Relaxed surfaces of Ti7Sn3O20 (Cmmm)

Miller indices refer to the conventional cell with roughly a = 6.7 Å, b = 6.7 Å, c = 15.3 Å. A slab's termination, or an adsorbate's site, needn't be the most stable one. Unless it was free, the lattice is the bulk crystal's, which may come from another functional.

A (115) slab (100 O, 15 Sn and 35 Ti atoms), relaxed in r2SCAN:
150
Lattice="4.6474 0 0 -0.0014 27.7415 0 0 0 26.505" pbc="T T F"
O 3.368 3.987 7.367
O 3.848 6.854 7.403
O 3.607 12.307 7.37
O 3.585 23.385 7.371
O 3.124 26.261 7.408
O 3.573 1.247 7.491
O 3.404 9.58 7.512
O 3.167 15.198 7.465
O 3.665 17.918 7.521
O 3.35 20.65 7.495
Ti 4.387 2.663 8.193
Sn 2.539 5.548 8.228
Ti 2.592 10.99 8.22
Sn 4.445 13.852 8.238
Ti 2.548 22.085 8.206
Sn 4.422 24.947 8.23
Ti 4.54 8.251 8.259
Ti 2.532 16.643 8.323
Ti 4.45 19.341 8.276
Ti 2.437 27.673 8.254
O 1.311 1.641 8.829
O 1.019 9.976 8.835
O 0.971 21.047 8.829
O 0.937 4.43 8.948
O 1.508 7.214 8.886
O 0.851 15.531 8.948
O 0.817 26.614 8.889
O 1.403 12.776 8.981
O 1.407 18.279 8.966
O 1.377 23.831 8.954
O 3.184 0.038 9.933
O 3.735 2.924 9.921
O 3.795 8.364 9.943
O 3.241 11.253 9.949
O 3.212 22.333 9.924
O 3.222 16.737 9.998
O 3.715 19.468 9.95
O 3.317 5.687 10.083
O 3.682 14.003 10.103
O 3.654 25.092 10.087
Ti 0.128 4.495 10.607
Ti 2.185 23.909 10.631
Sn 2.243 1.734 10.671
Sn 0.092 10.055 10.668
Ti 2.217 12.85 10.658
Ti 0.067 15.539 10.719
Ti 2.206 18.344 10.692
Sn 0.06 21.154 10.669
Ti 2.349 7.237 10.786
Ti 4.64 26.646 10.756
O 0.962 6.068 11.408
O 0.896 17.134 11.426
O 1.371 25.478 11.419
O 0.829 0.503 11.467
O 1.379 3.37 11.533
O 1.499 8.835 11.495
O 0.937 11.695 11.538
O 1.405 14.387 11.495
O 1.446 19.907 11.479
O 0.942 22.774 11.536
O 3.711 15.565 12.447
O 3.154 18.419 12.449
O 3.773 26.751 12.444
O 3.207 1.789 12.507
O 3.746 4.489 12.469
O 3.217 7.338 12.459
O 3.761 10.109 12.514
O 3.203 12.862 12.517
O 3.755 21.197 12.51
O 3.237 23.894 12.48
Ti 2.416 3.396 13.226
Sn 0.044 6.127 13.247
Ti 2.362 14.358 13.228
Ti 4.549 22.747 13.245
Ti 0.097 0.61 13.26
Ti 2.283 8.999 13.277
Ti -0.001 11.679 13.252
Sn 4.602 17.23 13.258
Ti 2.23 19.961 13.279
Sn 2.322 25.549 13.252
O 0.891 2.16 13.995
O 1.443 10.495 13.988
O 0.884 13.248 13.991
O 1.429 16.019 14.046
O 0.9 18.868 14.036
O 1.439 21.568 13.998
O 1.408 27.204 14.025
O 1.491 4.938 14.056
O 0.934 7.792 14.057
O 0.871 24.347 14.061
O 3.704 0.583 14.969
O 3.2 3.451 15.026
O 3.241 8.97 15.01
O 3.709 11.662 14.967
O 3.147 14.522 15.01
O 3.267 19.987 14.972
O 3.817 22.854 15.038
O 3.749 6.223 15.079
O 3.684 17.29 15.097
O 3.273 25.62 15.086
Ti 2.297 16.12 15.719
Ti 0.004 24.453 15.749
Sn 4.586 2.203 15.836
Ti 2.439 5.013 15.813
Ti 4.579 7.818 15.786
Ti 2.429 10.507 15.847
Sn 4.554 13.302 15.837
Sn 2.403 21.623 15.834
Ti 4.518 18.862 15.898
Ti 2.459 27.189 15.874
O 0.964 9.354 16.402
O 1.329 17.67 16.422
O 0.99 26.006 16.418
O 1.424 6.62 16.507
O 1.434 1.024 16.581
O 0.93 3.889 16.555
O 1.405 12.104 16.556
O 0.851 14.993 16.562
O 0.91 20.433 16.584
O 1.462 23.319 16.572
O 3.239 5.078 17.539
O 3.243 10.582 17.524
O 3.795 7.826 17.557
O 3.138 16.143 17.619
O 3.709 18.927 17.557
O 3.827 24.484 17.616
O 3.268 27.267 17.551
O 3.675 2.31 17.676
O 3.627 13.381 17.67
O 3.335 21.716 17.676
Ti 0.196 4.016 18.229
Ti 2.114 6.714 18.182
Ti 0.105 15.106 18.246
Ti 2.098 1.272 18.299
Sn 0.201 9.505 18.267
Ti 2.054 12.367 18.285
Sn 2.107 17.809 18.277
Ti 0.259 20.694 18.312
Ti 2.207 23.426 18.251
Sn 0.223 26.152 18.275
O 1.296 2.707 19.01
O 0.981 5.439 18.984
O 1.478 8.159 19.04
O 1.242 13.778 18.993
O 1.073 22.11 19.014
O 1.039 11.05 19.135
O 0.797 16.503 19.101
O 1.278 19.37 19.138
O 1.52 24.838 19.097
O 1.06 27.713 19.134

A (110) slab (60 O, 9 Sn and 21 Ti atoms), relaxed in r2SCAN with the first 36 atoms held:
90
Lattice="4.6474 0 0 0 15.1533 0 0 0 28.1809" pbc="T T F"
O 3.254 5.995 11.536
O 3.254 9.159 11.536
O 0.927 1.441 12.003
O 0.932 4.601 11.997
O 0.932 10.553 11.997
O 0.927 13.712 12.003
O 0.874 7.577 12.056
Ti 0 0 12.929
Sn 0 3.031 12.929
Ti 0 6.069 12.929
Ti 0 9.085 12.929
Sn 0 12.122 12.929
O 3.774 7.577 13.803
O 3.721 1.441 13.856
O 3.716 4.601 13.861
O 3.716 10.553 13.861
O 3.721 13.712 13.856
O 1.42 0 14.349
O 1.394 5.995 14.323
O 1.394 9.159 14.323
O 1.451 3.007 14.38
O 1.451 12.146 14.38
Ti 2.324 1.471 15.253
Ti 2.324 4.518 15.253
Sn 2.324 7.577 15.253
Ti 2.324 10.635 15.253
Ti 2.324 13.682 15.253
O 3.198 3.007 16.127
O 3.198 12.146 16.127
O 3.228 0 16.157
O 3.255 5.995 16.183
O 3.255 9.159 16.183
O 0.932 4.601 16.645
O 0.932 10.553 16.645
O 0.927 1.441 16.65
O 0.927 13.712 16.65
O 0.602 1.454 7.283
O 0.534 4.647 7.27
O 0.534 10.507 7.27
O 0.602 13.699 7.283
O 0.783 7.577 7.371
Ti 0.165 0 8.257
Sn 4.623 3.05 8.32
Ti 0.168 6.117 8.287
Ti 0.168 9.036 8.287
Sn 4.623 12.103 8.32
O 3.635 7.577 9.032
O 3.535 1.476 9.113
O 3.535 13.677 9.113
O 3.538 4.584 9.156
O 3.538 10.569 9.156
O 1.354 0 9.688
O 1.343 6.011 9.692
O 1.343 9.143 9.692
O 1.369 3.016 9.776
O 1.369 12.137 9.776
Ti 2.34 1.481 10.58
Ti 2.353 4.491 10.613
Sn 2.362 7.577 10.601
Ti 2.353 10.662 10.613
Ti 2.34 13.672 10.58
O 3.225 0 11.465
O 3.203 2.998 11.46
O 3.203 12.155 11.46
O 0.875 7.577 16.719
Ti 0.111 0 17.59
Sn 0.018 3.038 17.576
Ti 0.018 6.09 17.582
Ti 0.018 9.063 17.582
Sn 0.018 12.116 17.576
O 3.686 7.577 18.413
O 3.659 1.461 18.477
O 3.652 4.588 18.5
O 3.652 10.566 18.5
O 3.659 13.693 18.477
O 1.252 0 19.016
O 1.205 6.021 19.034
O 1.205 9.133 19.034
O 1.296 3.007 19.131
O 1.296 12.147 19.131
Ti 2.455 1.505 19.854
Ti 2.473 4.467 19.907
Sn 2.284 7.577 19.873
Ti 2.473 10.686 19.907
Ti 2.455 13.648 19.854
O 2.869 0 20.835
O 3.055 2.978 20.798
O 3.055 12.176 20.798
O 2.848 5.954 20.901
O 2.848 9.2 20.901

A (111) slab (60 O, 9 Sn and 21 Ti atoms), relaxed in r2SCAN:
90
Lattice="4.6474 0 0 -0.0003 15.85 0 0 0 28.0664" pbc="T T F"
O 0.421 11.683 7.215
O 1.706 3.779 7.347
O 3.398 0.809 7.888
O 3.586 8.71 7.911
Ti 2.316 2.257 8.153
O 1.529 6.633 8.157
Ti 4.593 10.147 8.162
O 0.758 14.756 8.15
Ti 2.066 5.033 8.692
Sn 0.092 12.966 8.704
Ti 4.447 0.033 9.172
O 0.94 1.682 9.201
O 3.267 3.398 9.187
O 1.352 9.71 9.231
O 3.592 11.304 9.221
Sn 2.422 7.943 9.399
O 3.556 14.213 9.828
O 3.36 6.167 9.887
O 0.907 4.614 10.05
O 1.403 12.513 10.145
Sn 4.588 2.848 10.626
Ti 2.379 10.849 10.678
O 3.605 1.088 10.778
O 3.308 9.161 10.845
O 0.936 7.501 10.929
O 1.388 15.41 10.954
Ti 4.565 5.823 11.33
Ti 2.25 13.841 11.308
O 3.218 12.048 11.801
O 1.418 2.458 11.912
O 3.694 4.19 11.853
O 0.945 10.361 11.858
Ti 2.348 0.682 12.196
Ti 0.103 8.634 12.178
O 3.76 7.001 12.597
O 3.253 14.902 12.617
O 1.389 5.324 12.69
O 0.939 13.371 12.752
Ti 2.244 3.646 13.184
Sn 4.647 11.597 13.207
O 3.24 1.955 13.456
O 3.68 9.812 13.523
O 0.949 0.266 13.559
O 1.381 8.325 13.581
Sn 2.324 6.562 14.033
Ti 0 14.487 14.033
O 0.967 3.313 14.544
O 3.267 4.8 14.485
O 3.699 12.859 14.507
O 1.407 11.17 14.61
Sn 0.001 1.528 14.859
Ti 2.404 9.479 14.882
O 3.708 15.604 15.314
O 3.258 7.8 15.376
O 1.395 14.072 15.45
O 0.887 6.124 15.469
Ti 4.545 4.49 15.888
Ti 2.299 12.442 15.871
O 3.702 2.763 16.209
O 0.953 8.935 16.213
O 3.23 10.667 16.154
O 1.429 1.077 16.266
Ti 0.083 7.301 16.737
Ti 2.398 15.133 16.758
O 3.711 5.623 17.137
O 3.259 13.565 17.112
O 1.34 3.964 17.222
O 1.042 12.037 17.288
Ti 2.269 2.276 17.389
Sn 0.06 10.276 17.441
O 3.245 0.611 17.921
O 3.74 8.511 18.016
O 1.287 6.958 18.179
O 1.091 14.762 18.239
Sn 2.225 5.181 18.668
O 1.056 1.82 18.845
O 3.296 3.415 18.835
O 1.381 9.727 18.879
O 3.708 11.442 18.866
Ti 0.2 13.091 18.895
Sn 4.556 0.158 19.363
Ti 2.582 8.092 19.374
Ti 0.055 2.977 19.904
O 3.119 6.491 19.909
Ti 2.332 10.868 19.913
O 3.889 14.219 19.916
O 1.062 4.415 20.155
O 1.25 12.316 20.178
O 2.942 9.346 20.719
O 4.227 1.442 20.851

A (114) slab (80 O, 12 Sn and 28 Ti atoms), relaxed in r2SCAN with the first 48 atoms held:
120
Lattice="4.6474 0 0 -0.0011 23.9834 0 0 0 27.2875" pbc="T T F"
O 0.927 1.629 11.349
O 3.774 11.315 11.37
Sn -0.001 18.466 11.405
O 3.254 8.47 11.648
Ti 2.323 15.725 11.72
O 1.419 22.883 11.715
O 3.715 5.787 12.036
Ti -0.001 12.944 11.987
O 0.926 20.189 12.052
O 3.197 3.024 12.232
Sn 2.323 10.191 12.286
O 1.449 17.357 12.34
O 3.721 0.192 12.52
O 0.931 14.594 12.536
Ti 0 7.437 12.585
Ti 2.324 4.656 12.852
O 1.393 11.911 12.924
O 3.227 21.482 12.857
Sn 0 1.915 13.167
O 0.873 9.066 13.202
O 3.72 18.752 13.223
O 1.393 6.31 13.408
O 3.197 16.003 13.444
Ti 2.323 23.112 13.426
O 3.715 13.15 13.713
O 0.932 3.629 13.795
Ti -0.001 20.381 13.754
O 1.45 0.776 14.065
O 3.254 10.469 14.1
Ti 2.323 17.651 14.082
O 3.774 7.712 14.306
Sn -0.001 14.864 14.341
O 0.926 22.01 14.286
O 3.254 4.868 14.584
Ti 2.323 12.123 14.657
O 1.419 19.28 14.651
Ti 0 9.342 14.923
O 3.716 2.185 14.973
O 0.926 16.587 14.988
Sn 2.324 6.588 15.222
O 3.196 23.405 15.169
O 1.45 13.755 15.276
Ti 0 3.834 15.522
O 0.932 10.992 15.472
O 3.72 20.573 15.457
Ti 2.324 1.054 15.788
O 3.227 17.879 15.793
O 1.393 8.309 15.861
O 3.475 2.137 7.308
O 3.285 23.293 7.593
O 3.585 20.367 7.86
Ti 4.57 3.323 8.211
O 0.487 5.033 8.181
Ti 2.58 0.802 8.281
O 3.336 17.685 8.294
O 3.797 14.963 8.489
Sn 4.478 21.977 8.546
O 3.34 12.109 8.736
O 1.359 2.41 8.856
Ti 2.526 19.193 8.857
O 3.682 9.438 9.113
Ti 4.486 16.469 9.135
O 0.919 23.725 9.062
O 3.059 6.725 9.369
Sn 2.476 13.734 9.435
O 1.409 20.986 9.399
O 0.966 18.216 9.583
O 3.618 3.787 9.723
Ti 4.462 10.961 9.68
O 3.307 1.113 9.917
O 1.476 15.5 9.919
Ti 2.486 8.28 9.97
Sn 4.591 5.624 10.077
O 0.887 12.733 10.257
O 1.378 9.98 10.443
O 3.686 22.371 10.36
O 3.211 19.603 10.534
Ti 2.221 2.79 10.573
O 0.859 7.294 10.811
O 3.749 16.727 10.824
Ti 0.064 23.947 10.783
O 1.389 4.405 11.102
Ti 2.234 21.261 11.121
O 3.272 14.087 11.253
O 0.883 5.476 16.112
Sn 4.577 22.27 16.128
O 3.709 15.158 16.184
O 1.372 2.696 16.255
Ti 2.399 19.477 16.422
O 3.164 12.331 16.493
Ti 4.567 16.721 16.603
O 0.892 0.034 16.679
O 3.758 9.527 16.718
O 1.419 21.165 16.997
O 3.268 6.827 17.067
O 3.762 4.065 17.246
O 1.024 18.388 17.186
Sn 0.088 11.245 17.263
Ti 2.205 13.874 17.273
Ti 2.128 8.534 17.544
O 1.335 15.705 17.479
O 3.171 1.291 17.583
Ti 0.186 5.828 17.805
O 0.87 12.897 17.967
O 3.665 22.571 17.952
Sn 2.173 3.051 18.071
O 3.284 19.806 18.119
O 1.454 10.06 18.19
Ti 0.175 0.315 18.367
O 0.973 7.349 18.393
O 3.721 17.134 18.378
Ti 2.12 21.578 18.66
O 1.307 4.686 18.752
O 2.863 14.453 18.917
O 0.852 1.83 19.018
Ti 2.262 16.186 18.955
Sn 0.229 18.802 18.968
O 1.295 23.08 19.228
O 1.13 20.38 19.702
O 1.251 17.341 19.949
